Relaxed structures from a DFT study of a Si dangling bond (backed by three Si, a model of the Pb1 centre) near the interface of Si4O5N2 on Si(001)

They can include metastable forms and reference structures, such as a clean host or a free molecule. Learned potentials proposed many of the starting structures, and made any amorphous part.

A reaction's end (FH7N22O54Si154), relaxed in HSE06:
238
Lattice="11.5491 0 0 0 11.5491 0 -0.5436 -0.5228 28.8671" pbc="T T T"
O 10.908 7.311 0.145
O 3.301 11.371 0.352
O 0.307 0.022 0.472
Si 9.295 3.849 0.58
O 5.17 6.025 0.613
Si 4.934 11.253 0.629
Si 10.227 11.481 0.568
Si 2.21 3.544 0.69
Si 4.579 7.529 0.672
Si 5.193 3.284 0.842
Si 9.469 7.463 1.002
Si 2.293 7.503 1.093
Si 1.825 11.363 1.126
O 5.592 8.089 1.814
Si 9.515 1.825 1.867
Si 9.537 9.59 1.984
Si 5.481 1.456 2.149
Si 5.48 5.234 2.055
Si 1.823 5.469 2.112
Si 9.392 5.53 2.232
Si 1.858 1.817 2.271
Si 1.792 9.407 2.35
Si 5.524 9.667 2.29
Si 7.559 1.736 3.301
Si 11.354 1.859 3.424
Si 7.401 5.605 3.431
Si 7.602 9.654 3.407
Si 11.404 5.543 3.46
Si 11.333 9.447 3.523
Si 3.679 5.537 3.556
Si 3.71 1.723 3.663
Si 3.664 9.55 3.724
Si 7.496 7.611 4.718
Si 7.58 -0.066 4.837
Si 7.493 3.657 4.763
Si 11.354 7.493 4.826
Si 11.362 11.443 4.788
Si 11.372 3.689 4.886
Si 3.697 7.511 4.886
Si 3.722 3.671 4.96
Si 3.642 11.427 5.054
Si 9.405 7.528 6.148
Si 9.479 -0.112 6.202
Si 9.412 3.692 6.186
Si 1.734 7.527 6.198
Si 5.639 7.554 6.198
Si 5.655 11.414 6.233
Si 1.749 3.676 6.252
Si 5.656 3.669 6.256
Si 1.668 11.427 6.257
Si 1.709 9.47 7.543
Si 9.446 9.473 7.52
Si 1.726 1.771 7.62
Si 5.631 1.752 7.611
Si 9.455 1.782 7.585
Si 1.745 5.623 7.59
Si 5.648 5.63 7.572
Si 9.418 5.626 7.554
Si 5.621 9.476 7.567
Si 3.681 1.746 8.93
Si 3.697 5.631 8.929
Si 11.355 5.628 8.935
Si 3.649 9.491 8.878
Si 7.542 9.484 8.921
Si 11.359 9.48 8.911
Si 7.54 1.745 8.959
Si 11.368 1.771 8.967
Si 7.536 5.629 8.963
Si -0.171 -0.168 10.32
Si 3.662 -0.174 10.292
Si 7.529 -0.17 10.334
Si -0.172 3.69 10.299
Si 3.687 3.672 10.266
Si 7.524 3.675 10.281
Si -0.171 7.583 10.28
Si 3.66 7.595 10.263
Si 7.536 7.58 10.292
Si 9.44 3.639 11.62
Si 1.774 3.655 11.639
Si 5.601 3.678 11.631
Si 9.468 7.605 11.637
Si 5.585 7.658 11.614
Si 1.767 -0.176 11.694
Si 5.568 -0.168 11.669
Si 9.462 -0.162 11.692
Si 1.749 7.557 11.661
Si 9.487 5.609 12.842
Si 5.54 5.689 12.844
Si 5.567 1.753 13.019
Si 1.76 5.583 12.964
Si 1.75 1.752 13.062
Si 9.447 1.757 13.059
Si 1.806 9.458 13.086
Si 5.619 9.517 13.118
Si 9.453 9.489 13.084
Si 7.518 5.769 14.035
Si -0.208 5.434 14.249
Si 3.701 5.666 14.306
Si -0.179 1.707 14.441
Si 7.484 1.718 14.382
Si 3.678 1.807 14.437
Si -0.148 9.416 14.406
Si 3.716 9.451 14.531
Si 7.559 9.62 14.52
Si 7.333 3.856 15.281
Si -0.119 7.357 15.531
Si 7.534 7.536 15.584
Si 3.617 3.802 15.742
Si -0.181 -0.236 15.81
Si 3.736 -0.106 15.816
Si -0.26 3.612 15.833
Si 3.744 7.46 15.869
Si 7.621 -0.017 16.06
Si 9.069 3.854 16.746
Si 5.628 4.438 16.793
Si 9.488 7.07 16.77
Si 5.79 6.787 16.946
Si 1.697 6.865 16.922
Si 1.75 0.185 17.02
H 1.733 1.685 17.016
Si 1.709 4.363 17.06
Si 5.576 -0.043 17.316
N 9.295 5.42 17.415
Si 9.683 -0.042 17.476
O 8.298 2.75 17.766
O 1.397 7.823 18.229
O 5.36 10.112 18.214
O 6.04 3.94 18.337
N 5.647 1.34 18.43
N 9.764 7.628 18.406
O 10.242 1.11 18.537
O 1.984 3.703 18.546
O 6.298 6.967 18.501
O 9.474 10.227 18.45
Si 6.901 2.589 18.6
Si 9.702 6.006 18.947
Si 1.85 -0.055 19.355
Si 9.389 8.933 19.413
O 11.132 5.447 19.464
N 3.562 -0.106 19.616
O 3.423 8.664 19.572
Si 4.43 9.939 19.557
Si 1.818 8.365 19.683
Si 4.541 1.317 19.794
N 1.049 1.482 19.946
Si 7.146 7.059 19.882
Si 10.874 1.311 20.036
Si 1.926 3.034 20.025
N 7.805 8.663 20.014
N 1.195 9.983 20.04
O 7.41 2.301 20.1
N 8.491 5.923 20.126
N 3.483 2.516 20.573
O 1.36 7.098 20.679
O 10.383 9.019 20.745
O 7.558 -0.311 20.828
Si 0.45 5.7 20.815
O 5.416 9.702 20.814
O 10.616 -0.021 20.899
O 10.157 2.475 20.915
H 6.149 6.832 20.931
O 1.33 4.294 20.965
Si 7.018 9.734 21.074
Si 7.048 1.179 21.233
Si -0.091 10.183 21.166
N 5.37 1.16 21.341
Si 9.021 5.636 21.728
N 10.756 5.862 22.032
H 2.91 0.509 22.087
Si 3.882 1.604 22.075
O 8.643 4.145 22.218
Si 9.257 2.657 22.274
O 7.99 1.653 22.456
O 8.104 6.676 22.563
O 7.315 9.25 22.604
O 0.55 10.367 22.655
Si 7.233 7.798 23.317
O 5.651 7.401 23.368
O 3.955 2.037 23.645
O 10.156 2.43 23.588
H 1.333 4.804 23.708
Si 10.954 6.136 23.722
O 10.77 7.719 24.083
Si 1.009 10.884 24.148
H 7.069 4.361 24.348
N 0.855 5.451 24.319
O 3.237 8.036 24.312
O 2.503 -0.052 24.364
O 9.643 5.512 24.461
O 0.036 0.526 24.62
Si 4.72 7.484 24.688
Si 3.582 1.04 24.919
N 7.841 7.738 24.918
Si 10.484 1.648 24.959
N 0.88 9.457 25.088
N 7.109 4.939 25.175
Si 8.378 6.075 25.309
Si 10.902 8.748 25.32
O 4.907 0.263 25.43
O 4.61 6.002 25.372
Si 2.215 8.489 25.509
O 9.79 9.899 25.48
O 9.214 0.903 25.631
N 5.392 8.582 25.829
O 11.018 2.747 26.005
Si 1.352 5.546 25.97
Si 7.064 8.819 26.036
N 7.268 10.543 26.038
O 3.039 1.962 26.132
Si 5.738 5.132 26.178
O 1.806 7.081 26.214
Si 8.894 11.007 26.283
O 2.479 4.474 26.411
O 3.018 9.411 26.541
Si 5.92 -0.092 26.664
O 10.891 7.909 26.729
N 5.1 3.668 26.811
N 8.865 6.153 26.934
Si 3.405 3.288 27.029
N -0.008 5.24 26.992
Si 4.454 9.089 27.166
O 6.47 1.287 27.315
Si -0.394 3.598 27.364
O 6.297 6.03 27.421
Si 10.444 6.476 27.422
O 7.464 8.373 27.551
H 0.257 8.729 27.711
Si 6.074 2.743 27.944
Si 7.628 6.791 27.948
N 5.095 10.521 27.89
O 9.208 11.002 27.875
F 0.962 9.236 28.091
O 0.722 2.854 28.244
O 4.296 7.889 28.22
O 9.881 3.587 28.324
O 7.428 3.431 28.491
H 1.256 6.95 28.583
N 3.193 2.988 28.743

A reaction's end (FH7N22O54Si154), relaxed in HSE06:
238
Lattice="11.5491 0 0 0 11.5491 0 -0.5436 -0.5228 28.8671" pbc="T T T"
O 10.92 7.23 0.147
O 0.407 11.346 0.35
O 3.305 11.301 0.361
Si 10.314 11.409 0.524
Si 9.296 3.822 0.558
Si 4.949 11.255 0.635
Si 2.196 3.59 0.663
O 5.285 6.074 0.689
Si 5.17 3.32 0.815
Si 4.667 7.566 0.761
Si 9.487 7.424 0.988
Si 2.356 7.668 1.18
Si 1.856 11.362 1.16
Si 9.571 1.787 1.825
O 5.647 8.117 1.933
Si 1.802 5.555 2.047
Si 9.577 9.563 1.967
Si 5.476 1.485 2.124
Si 5.511 5.226 2.102
Si 1.857 1.854 2.245
Si 9.389 5.502 2.226
Si 5.572 9.716 2.334
Si 1.829 9.489 2.504
Si 7.584 1.736 3.264
Si 11.364 1.876 3.421
Si 11.407 5.57 3.442
Si 7.658 9.675 3.42
Si 3.665 5.588 3.529
Si 7.428 5.599 3.462
Si 3.711 1.747 3.647
Si 11.324 9.474 3.565
Si 3.734 9.609 3.8
Si 7.519 7.624 4.723
Si 11.363 -0.073 4.808
Si 7.604 -0.038 4.837
Si 7.517 3.646 4.764
Si 11.359 7.504 4.836
Si 3.71 3.708 4.934
Si 11.388 3.716 4.874
Si 3.719 7.537 4.901
Si 3.665 -0.057 5.095
Si 5.684 -0.098 6.247
Si 9.487 -0.074 6.221
Si 5.657 3.687 6.233
Si 9.43 3.708 6.187
Si 1.746 7.548 6.2
Si 9.416 7.544 6.162
Si 5.662 7.569 6.205
Si 1.674 -0.094 6.27
Si 1.755 3.697 6.25
Si 1.717 9.491 7.544
Si 9.454 9.498 7.523
Si 1.731 1.798 7.628
Si 5.642 1.787 7.617
Si 9.467 1.813 7.603
Si 1.755 5.643 7.59
Si 5.662 5.64 7.569
Si 9.427 5.64 7.559
Si 5.631 9.499 7.565
Si 3.688 1.767 8.932
Si 3.708 5.647 8.925
Si 11.364 5.646 8.938
Si 3.658 9.511 8.876
Si 7.549 9.507 8.922
Si 11.366 9.503 8.913
Si 7.547 1.779 8.967
Si 11.378 1.796 8.98
Si 7.544 5.643 8.966
Si 3.666 -0.155 10.29
Si -0.165 -0.148 10.324
Si 7.532 -0.145 10.332
Si -0.165 3.714 10.308
Si 3.692 3.691 10.268
Si 7.53 3.699 10.294
Si -0.167 7.604 10.279
Si 3.667 7.612 10.259
Si 7.54 7.599 10.29
Si 1.78 3.674 11.643
Si 5.603 3.697 11.636
Si 9.446 3.659 11.628
Si 9.47 7.623 11.635
Si 5.588 7.676 11.613
Si 1.771 -0.158 11.695
Si 5.57 -0.148 11.667
Si 9.464 -0.141 11.691
Si 1.754 7.575 11.658
Si 9.488 5.63 12.845
Si 5.54 5.709 12.844
Si 5.566 1.77 13.02
Si 1.761 5.603 12.964
Si 1.751 1.77 13.063
Si 9.449 1.775 13.062
Si 1.807 9.475 13.084
Si 5.619 9.536 13.115
Si 9.453 9.509 13.082
Si 7.518 5.787 14.034
Si -0.208 5.451 14.25
Si 3.7 5.684 14.305
Si -0.179 1.723 14.443
Si 7.482 1.733 14.381
Si 3.678 1.823 14.438
Si -0.148 9.432 14.403
Si 3.715 9.469 14.528
Si 7.557 9.639 14.517
Si 7.327 3.87 15.276
Si -0.124 7.374 15.529
Si 7.528 7.556 15.579
Si 3.612 3.82 15.74
Si -0.186 -0.222 15.809
Si 3.732 -0.09 15.816
Si -0.265 3.628 15.833
Si 3.738 7.478 15.864
Si 7.615 -0.001 16.06
Si 9.06 3.867 16.742
Si 5.623 4.455 16.789
Si 9.48 7.087 16.765
Si 5.781 6.806 16.937
Si 1.691 6.882 16.918
Si 1.745 0.198 17.02
H 1.729 1.697 17.014
Si 1.705 4.378 17.059
Si 5.568 -0.028 17.317
N 9.279 5.436 17.402
Si 9.674 -0.031 17.476
O 8.29 2.766 17.766
O 1.391 7.845 18.219
O 5.351 10.127 18.214
O 6.033 3.957 18.333
N 5.635 1.357 18.429
N 9.749 7.64 18.402
O 9.46 10.236 18.445
O 10.232 1.116 18.54
O 1.983 3.713 18.542
O 6.277 6.992 18.493
Si 6.891 2.605 18.6
Si 9.683 6.016 18.938
Si 1.839 -0.044 19.354
O 11.116 5.455 19.441
Si 9.375 8.943 19.411
N 3.552 -0.093 19.615
O 3.414 8.677 19.571
Si 4.421 9.952 19.558
Si 1.808 8.377 19.679
Si 4.529 1.332 19.794
N 1.038 1.493 19.942
Si 7.125 7.074 19.874
Si 10.864 1.319 20.039
Si 1.913 3.046 20.022
N 7.791 8.675 20.012
N 1.184 9.994 20.036
O 7.395 2.316 20.1
N 8.462 5.928 20.108
N 3.469 2.529 20.576
O 1.343 7.107 20.664
O 10.37 9.03 20.739
O 7.547 -0.298 20.822
Si 0.426 5.711 20.798
O 5.406 9.716 20.814
O 10.616 -0.01 20.912
O 10.142 2.485 20.908
H 6.125 6.849 20.92
O 1.302 4.302 20.954
Si 7.008 9.748 21.074
Si 7.035 1.191 21.232
Si -0.099 10.186 21.168
N 5.356 1.171 21.34
Si 8.989 5.648 21.712
N 10.718 5.887 21.993
H 2.888 0.522 22.082
Si 3.867 1.611 22.075
O 8.623 4.155 22.208
Si 9.242 2.669 22.267
O 7.977 1.664 22.454
O 8.073 6.693 22.542
O 7.309 9.268 22.604
O 0.548 10.342 22.656
Si 7.221 7.816 23.317
O 5.637 7.434 23.374
O 10.152 2.436 23.575
O 3.946 2.02 23.654
H 1.071 4.585 23.684
Si 10.926 6.164 23.68
O 10.804 7.743 24.05
Si 1.011 10.862 24.146
N 0.802 5.395 24.224
H 7.06 4.386 24.323
O 3.248 8.115 24.322
O 2.516 -0.093 24.356
O 9.614 5.546 24.423
O 0.05 0.528 24.59
Si 4.71 7.519 24.695
Si 3.599 0.991 24.907
Si 10.488 1.637 24.936
N 7.825 7.748 24.92
N 0.884 9.464 25.118
N 7.095 4.955 25.155
Si 8.371 6.086 25.309
Si 10.909 8.735 25.336
O 4.933 0.209 25.385
O 4.593 6.035 25.378
Si 2.191 8.457 25.523
O 9.793 9.893 25.453
O 9.218 0.892 25.609
Si 1.313 5.462 25.863
N 5.376 8.604 25.854
O 11.027 2.729 25.985
O 1.788 6.989 26.07
Si 7.058 8.82 26.051
N 7.279 10.54 26.056
O 3.087 1.858 26.171
O 2.414 4.318 26.202
Si 5.727 5.147 26.158
Si 8.911 10.995 26.265
Si 5.92 -0.099 26.652
O 10.882 7.874 26.69
O 2.941 9.267 26.69
N 5.08 3.68 26.779
N 8.878 6.138 26.927
Si 3.389 3.258 26.963
N 0.007 5.211 26.971
Si 4.448 9.077 27.206
O 6.439 1.297 27.291
Si -0.405 3.585 27.342
O 6.303 6.022 27.408
Si 10.477 6.479 27.407
O 7.469 8.361 27.557
H 2.808 6.112 27.824
Si 6.052 2.754 27.92
Si 7.642 6.774 27.936
N 5.072 10.54 27.882
O 9.249 11.003 27.856
O 0.69 2.829 28.246
H 2.955 5.517 28.246
O 9.857 3.571 28.285
O 4.425 7.926 28.323
O 7.41 3.412 28.498
F 1.249 7.559 28.598
N 3.174 3.057 28.705
